Relaxed structures from a DFT study of interstitial H near the interface of amorphous HfO2 on amorphous In3GaZn2O8

They can include metastable forms and reference structures, such as a clean host or a free molecule. Learned potentials proposed many of the starting structures, and made any amorphous part.

A periodic cell (Ga20HHf80In60O320Zn40, charge +1), relaxed in HSE06:
521
Lattice="11 11 0 -11 11 0 0 0 26.6804" pbc="T T T"
O 4.217 5.707 0.228
In 1.74 9.221 0.219
O 4.35 16.777 0.33
In 1.734 20.238 0.264
O -5.918 10.987 0.52
O 5.049 11.007 0.529
O 3.501 8.248 0.693
O -7.511 8.282 0.72
Ga 0.825 4.058 0.766
Ga 0.844 15.07 0.755
O -0.522 5.356 0.913
In -1.373 12.839 0.946
O -0.485 16.389 0.916
In -1.361 1.811 0.961
O 0.538 7.655 1.002
Zn -5.863 12.828 1.146
Zn 5.055 12.873 1.108
O 0.423 18.775 1.113
O -3.949 5.318 1.438
Zn -4.075 7.393 1.44
O -3.985 16.322 1.446
Zn 6.927 7.444 1.461
O 7.426 9.643 1.459
O -3.576 9.677 1.498
O -2.102 7.373 1.574
O -2.127 18.354 1.566
In -1.404 9.431 1.793
In -1.375 20.395 1.789
O 0.611 2.568 1.914
O 0.692 10.142 1.858
In -9.082 11.932 1.928
In 1.874 11.912 1.931
O 0.602 13.575 1.907
O 0.708 21.207 1.888
O 1.946 5.043 1.964
In -6.137 9.503 1.971
In 4.819 9.513 1.966
O 1.943 16.057 1.973
In 3.678 6.49 2.073
In 3.666 17.516 2.11
Zn 7.206 11.395 2.291
In -2.087 5.255 2.369
Ga 0.757 6.444 2.404
Zn -3.761 11.389 2.404
O -7.411 13.137 2.423
O 3.544 13.128 2.425
Zn 5.946 15.127 2.429
In -2.096 16.281 2.353
Ga 0.74 17.455 2.406
O -1.746 11.43 2.493
O 9.227 11.394 2.48
O -4.525 13.272 2.548
O 6.446 13.278 2.505
Zn -5.016 15.114 2.493
O 5.368 7.617 2.742
O -1.818 3.189 2.781
O -5.613 7.614 2.764
O -1.819 14.22 2.756
O -7.884 10.401 2.918
O 3.086 10.397 2.919
O 2.145 7.348 3.25
Zn 3.037 3.798 3.269
Zn 3.033 14.8 3.27
O 2.124 18.36 3.263
O 4.612 5.029 3.425
O 4.611 16.024 3.437
O 5.752 10.695 3.539
O -5.245 10.689 3.576
O -0.496 5.992 3.651
In 1.518 9.224 3.694
O -0.507 16.985 3.658
In 1.526 20.25 3.695
Zn 4.193 11.836 3.844
O -0.749 9.099 3.878
Zn -6.803 11.829 3.866
O -0.746 20.095 3.88
In 0.011 3.321 4.014
Zn 7.758 13.429 3.971
Zn -3.183 13.455 3.998
In 0.014 14.333 3.996
O -3.092 5.626 4.245
O -3.113 16.62 4.235
O 0.655 1.258 4.313
O 0.665 12.258 4.299
In -1.062 11.109 4.544
In 9.924 11.108 4.528
O 1.857 3.982 4.747
In -5.242 6.573 4.667
In 5.749 6.583 4.662
In -1.772 7.389 4.672
In -1.777 18.39 4.671
O 7.263 8.101 4.833
O 1.853 14.978 4.754
O -3.732 8.095 4.864
O -3 11.67 4.941
O 7.99 11.668 4.94
In -4.387 9.922 5.35
In 6.613 9.934 5.321
O -7.549 12.301 5.519
O 3.461 12.302 5.508
O -1.19 3.674 5.641
O -1.209 14.652 5.62
O 3.818 6.896 5.671
O -9.173 9.294 5.744
O 1.826 9.275 5.739
O -3.939 14.094 5.691
O 7.07 14.091 5.684
O 3.816 17.9 5.671
Ga -2.905 4.648 5.856
Ga -2.917 15.656 5.854
In 2.593 5.247 6.219
In 2.595 16.248 6.219
O -6.279 9.697 6.337
O 4.722 9.696 6.316
In -9.49 12.082 6.266
In 1.522 12.101 6.256
O -4.684 16.521 6.349
O -4.682 5.51 6.35
Ga -7.67 8.458 6.518
Ga 3.334 8.457 6.515
O -0.355 11.009 6.535
O 10.624 11.007 6.533
O -1.111 7.909 6.553
O -1.121 18.91 6.552
Ga -6.758 11.393 6.931
Ga 4.248 11.391 6.919
Zn -5.496 14.59 6.886
Zn 5.507 14.589 6.878
Zn 0.309 9.146 6.988
In -3.391 12.421 6.962
In 7.613 12.416 6.957
Zn 0.298 20.149 6.982
O -3.569 10.357 7.212
O 7.418 10.351 7.201
O -5.448 12.565 7.402
O 5.555 12.565 7.398
O -2.178 16.292 7.441
O 3.833 4.262 7.497
O -2.187 5.292 7.455
O 1.014 5.492 7.481
O 3.832 15.255 7.493
O 1.009 16.49 7.474
In -0.429 3.951 7.669
In -0.432 14.948 7.656
O 0.839 2.225 7.921
Ga -1.854 7.024 7.943
O -8.282 11.261 7.922
O 2.723 11.263 7.909
O 0.844 13.231 7.914
Ga -1.859 18.023 7.943
O -1.93 2.297 8.067
O -1.925 13.297 8.064
Zn -4.637 6.043 8.172
O 2.804 8.096 8.245
Zn -4.655 17.052 8.171
O 2.797 19.094 8.246
In -0.706 11.562 8.571
In 10.287 11.562 8.573
O -3.465 7.541 8.737
O 7.53 7.538 8.736
O -4.671 15.08 8.807
O 6.33 15.075 8.807
O 0.468 9.749 8.869
O 0.461 20.749 8.865
Zn 1.468 6.702 8.977
Zn 1.463 17.7 8.972
In -3.972 9.643 9.094
In 7.024 9.646 9.087
O -0.591 7.003 9.288
O -0.595 18.004 9.286
Zn -5.58 12.316 9.424
Zn 5.418 12.315 9.416
Zn -8.879 12.913 9.363
Zn 2.123 12.92 9.359
In 4.297 4.457 9.548
In -8.406 9.764 9.535
In 2.606 9.771 9.53
In 4.3 15.457 9.541
O -5.981 10.383 9.572
O 5.012 10.381 9.57
In -2.984 3.349 9.747
O -1.971 10.032 9.737
O 9.025 10.03 9.735
O 7.286 12.247 9.721
O -3.71 12.257 9.72
In -2.984 14.353 9.746
O -0.97 4.221 9.791
O -5.738 6.409 9.826
O 5.256 6.412 9.829
O -0.974 15.223 9.784
O -7.023 13.446 9.886
O 3.979 13.447 9.884
O 2.652 16.644 10.243
O 2.65 5.642 10.251
Ga -0.504 8.786 10.262
Ga -0.51 19.786 10.26
O -0.586 1.184 10.523
O -0.581 12.188 10.518
O 1.322 8.022 10.716
O -8.694 11.431 10.746
O 2.31 11.435 10.739
O 1.318 19.026 10.71
Ga -1.205 5.89 10.777
Ga -1.209 16.89 10.775
In -4.004 7.037 10.988
In 6.993 7.04 10.985
In 3.762 7.172 11.132
In 3.767 18.169 11.127
O 1.642 2.951 11.189
O -2.996 5.256 11.162
O -4.363 9.054 11.161
O 6.637 9.058 11.157
In -2.484 11.576 11.247
In 8.51 11.572 11.25
O 1.643 13.952 11.181
O -3 16.256 11.162
O -1.841 7.65 11.32
O -1.845 18.649 11.321
O -7.432 9.134 11.534
O 3.567 9.138 11.539
Ga -5.843 10.118 11.533
Ga 5.157 10.119 11.534
In -0.398 3.016 11.579
In -0.396 14.019 11.575
O -2.493 2.695 11.767
Zn -10.254 11.373 11.85
Zn 0.752 11.374 11.845
O -2.49 13.697 11.767
In -7.449 12.909 11.922
In 3.557 12.909 11.92
O 4.037 4.058 12.107
In 2.024 4.772 12.109
O -0.206 9.678 12.085
O 4.036 15.057 12.106
In 2.025 15.773 12.101
O -0.211 20.676 12.083
O -0.132 5.22 12.169
O -5.584 11.875 12.215
O 5.42 11.873 12.217
O -0.134 16.22 12.163
O -5.605 6.741 12.542
O 5.395 6.743 12.543
In 1.311 8.314 12.789
In 1.311 19.313 12.783
Zn -2.958 4.202 12.902
Zn -2.959 15.201 12.903
O -2.951 10.693 13.019
O 8.053 10.692 13.026
In -1.891 8.791 13.074
In -1.89 19.787 13.078
O -0.175 1.511 13.162
O 2.588 6.589 13.175
O -0.173 12.513 13.155
O 2.589 17.587 13.166
Ga 4.967 5.09 13.268
Ga 4.966 16.089 13.268
O -8.381 12.009 13.569
O 2.619 12.004 13.563
O -5.801 9.857 13.673
O 5.201 9.853 13.674
O -4.613 15.094 13.801
O 6.387 15.092 13.795
O -0.312 7.485 13.859
O 1.233 14.931 13.947
O -0.31 18.482 13.854
O 1.233 3.934 13.959
Zn -5.136 8.047 13.973
Zn 5.865 8.044 13.977
O -3.278 7.736 14.088
O 7.723 7.741 14.101
Hf -4.645 11.421 14.2
Hf 6.361 11.412 14.207
Zn -7.631 10.367 14.331
Zn 3.374 10.367 14.332
O -1.811 4.599 14.417
Hf -0.033 5.577 14.37
O -1.811 15.596 14.416
Hf -0.033 16.574 14.366
O -8.772 8.77 14.646
Hf 1.191 2.032 14.686
O 2.227 8.769 14.659
Zn -1.211 11.745 14.695
Zn 9.789 11.738 14.705
Hf 1.195 13.034 14.679
O 4.314 5.304 15.005
O 4.317 16.303 15.005
O -5.793 12.932 15.098
O 5.213 12.927 15.094
Hf 3.133 6.997 15.343
Hf 3.127 17.999 15.337
O -10.505 10.961 15.401
O 0.492 10.961 15.392
O -2.929 11.477 15.374
O 8.075 11.458 15.391
Zn -2.714 6.722 15.563
Zn -2.713 17.722 15.574
O -0.556 2.451 15.667
O -6.114 7.982 15.669
O 4.889 7.98 15.675
O -0.551 13.452 15.662
O 1.481 5.924 15.826
Hf -5.181 14.906 15.772
Hf 5.82 14.9 15.766
O 1.482 16.912 15.814
O -5.127 10.78 16.189
O 5.866 10.771 16.189
O -8.539 13.378 16.238
O 2.467 13.383 16.227
O -0.994 16.957 16.249
O -0.998 5.958 16.253
O -7.873 10.719 16.292
O 3.122 10.723 16.293
Hf -1.748 3.871 16.436
O -4.047 5.454 16.379
O -3.52 13.822 16.391
O 7.483 13.814 16.392
Hf -1.743 14.872 16.434
O -4.056 16.461 16.39
Hf -9.625 9.746 16.681
Hf 1.371 9.749 16.668
Hf -6.661 12.221 16.845
Hf 4.345 12.221 16.842
O 7.642 7.945 17.07
O -3.367 7.954 17.052
Hf -5.198 8.945 17.194
Hf 5.814 8.94 17.2
O 2.491 7.836 17.283
Hf -3.226 11.931 17.302
Hf 7.781 11.926 17.317
O -6.339 14.404 17.345
O 4.667 14.4 17.34
O 2.474 18.834 17.254
O -0.207 8.302 17.378
O -0.205 19.303 17.384
O 0.136 4.127 17.602
Hf 0.633 6.426 17.637
O -1.539 10.706 17.65
O 0.14 15.129 17.597
Hf 0.648 17.429 17.632
O 9.467 10.701 17.678
Hf 2.015 3.324 17.912
Hf 2.021 14.333 17.901
O -2.365 4.672 18.219
O -1.755 13.1 18.234
O -2.364 15.674 18.217
O -1.755 2.093 18.251
Hf -3.93 6.031 18.337
Hf -1.97 8.832 18.324
O -5.059 12.284 18.329
O 5.941 12.277 18.327
Hf -1.958 19.823 18.346
O -5.691 7.403 18.431
O 5.307 7.402 18.434
Hf -3.92 17.034 18.352
O -6.505 9.906 18.532
O 4.499 9.899 18.535
O -3.783 10.037 18.522
O 7.218 10.031 18.529
O -9.712 10.691 18.481
O 1.28 10.685 18.472
O 2.174 5.195 18.717
O -7.638 12.902 18.686
O 3.366 12.906 18.676
O 2.185 16.199 18.707
O 0.895 2.154 19.134
O 0.901 13.155 19.117
Hf -0.516 0.582 19.234
Hf -0.521 11.597 19.206
O -5.021 15.824 19.34
O 5.982 15.816 19.327
Hf -0.951 3.691 19.433
Hf -7.368 8.162 19.408
Hf 3.604 8.159 19.368
Hf -5.759 14.01 19.44
Hf 5.244 14.002 19.444
Hf -0.946 14.7 19.428
O -0.319 5.894 19.514
O -2.665 7.209 19.485
O -0.305 16.902 19.503
O -2.651 18.204 19.503
O 1.49 7.739 19.762
O 1.524 18.745 19.761
O -1.001 9.529 19.981
Hf -5.106 10.711 20.027
Hf 5.893 10.697 20.038
O -0.976 20.502 20.003
Hf -8.506 11.694 20.095
Hf 2.5 11.701 20.078
O 6.823 13.443 20.519
O -4.184 13.457 20.526
Hf 1.527 5.796 20.625
O 3.618 6.572 20.637
Hf 1.541 16.801 20.63
O -1.168 1.964 20.712
O -2.294 4.505 20.732
O 2.716 9.736 20.719
O -6.486 12.049 20.736
O 4.514 12.042 20.726
O -1.168 12.967 20.695
O -2.281 15.52 20.733
O 3.639 17.568 20.66
O -8.281 9.739 20.755
O -5.934 9.044 20.916
O 5.066 9.033 20.935
O 0.494 4.017 21.045
O -10.363 11.209 21.01
O 0.634 11.22 20.988
O 0.489 15.015 21.03
Hf -1.737 6.352 21.112
Hf 0.69 9.137 21.148
O -6.718 14.703 21.14
Hf -1.682 17.359 21.127
O 4.307 14.695 21.155
Hf 0.715 20.093 21.194
O -3.699 10.648 21.399
O 7.325 10.639 21.388
O -8.699 12.945 21.73
O 2.304 12.938 21.715
O 0.062 7.013 21.873
O 0.119 17.999 21.882
Hf -3.511 14.508 21.997
Hf 7.484 14.486 22.002
Hf 0.32 2.168 22.083
O -2.971 7.618 22.1
Hf 0.323 13.17 22.065
O -2.934 18.614 22.108
Hf 4.392 5.513 22.197
Hf 4.398 16.498 22.233
O -4.584 5.212 22.393
O -4.593 16.242 22.384
O 2.265 16.643 22.533
O 2.246 5.751 22.562
Hf -7.094 9.157 22.61
Hf 3.881 9.155 22.596
Hf -6.842 13.167 22.638
Hf -2.8 9.533 22.672
Hf 8.222 9.531 22.667
Hf 4.156 13.156 22.652
O 1.92 8.647 22.805
O -0.782 9.413 22.788
O 1.977 19.572 22.828
O -0.761 20.419 22.802
O -2.136 5.371 23.078
O 4.201 11.037 23.121
O -6.841 11.07 23.139
O -2.131 16.365 23.081
O -2.109 2.624 23.292
O 4.699 7.344 23.326
O -6.193 7.384 23.276
O -4.818 13.401 23.275
O 6.195 13.359 23.269
O -2.115 13.631 23.282
O 4.008 4.097 23.609
O 4.04 15.052 23.638
O 0.632 0.693 23.734
Hf 1.157 6.975 23.685
O 0.592 11.698 23.714
O 0.42 3.264 23.824
Hf -3.733 6.589 23.803
O 0.437 14.26 23.811
Hf -3.694 17.577 23.797
Hf 1.366 17.873 23.819
O -2.39 10.932 24.243
O -3.703 8.648 24.282
O 7.278 8.638 24.256
O 8.626 10.909 24.257
Hf -1.258 15.212 24.549
Hf -1.295 4.226 24.565
O 3.217 12.826 24.564
O -7.712 12.922 24.624
Hf -0.501 10.285 24.684
Hf -3.473 12.721 24.687
Hf 7.541 12.702 24.68
Hf -0.466 21.259 24.69
O -0.076 5.937 24.909
O -7.223 9.218 24.855
O 3.766 9.201 24.855
O -4.857 11.196 24.926
O 6.146 11.188 24.94
O -0.057 16.924 24.902
O -5.239 5.803 25.003
O -5.215 16.777 25.004
O 2.825 17.32 25.046
O 2.626 6.442 25.119
O 0.561 8.537 25.2
O 0.608 19.519 25.243
Hf 1.17 1.927 25.268
Hf -6.855 11.138 25.273
Hf 4.138 11.119 25.265
Hf 1.182 12.911 25.254
O -2.956 3.496 25.508
O -2.584 6.219 25.485
O -2.923 14.509 25.507
O -2.572 17.238 25.496
Hf 3.963 4.137 25.588
Hf -6.494 7.401 25.597
Hf 4.551 7.385 25.575
Hf 3.866 15.343 25.607
H 2.199 6.285 25.966
Hf -3.712 9.911 26.096
Hf 7.313 9.892 26.068
O -0.137 0.581 26.195
O -0.396 3.112 26.209
O -1.702 9.167 26.237
O -0.144 11.59 26.193
O -0.386 14.131 26.204
O -1.686 20.149 26.211
O 2.17 3.554 26.273
Zn -4.224 4.701 26.312
O 2.175 14.52 26.277
Zn -4.137 15.748 26.312
Hf -0.99 7.12 26.382
O -5.61 14.071 26.376
O 5.276 14.191 26.416
Hf -0.947 18.114 26.365
O 6.064 8.27 26.533
O -8.604 11.309 26.5
O 2.384 11.279 26.502
O -4.932 8.293 26.572
O 7.96 11.945 26.632
O -3.04 11.963 26.624
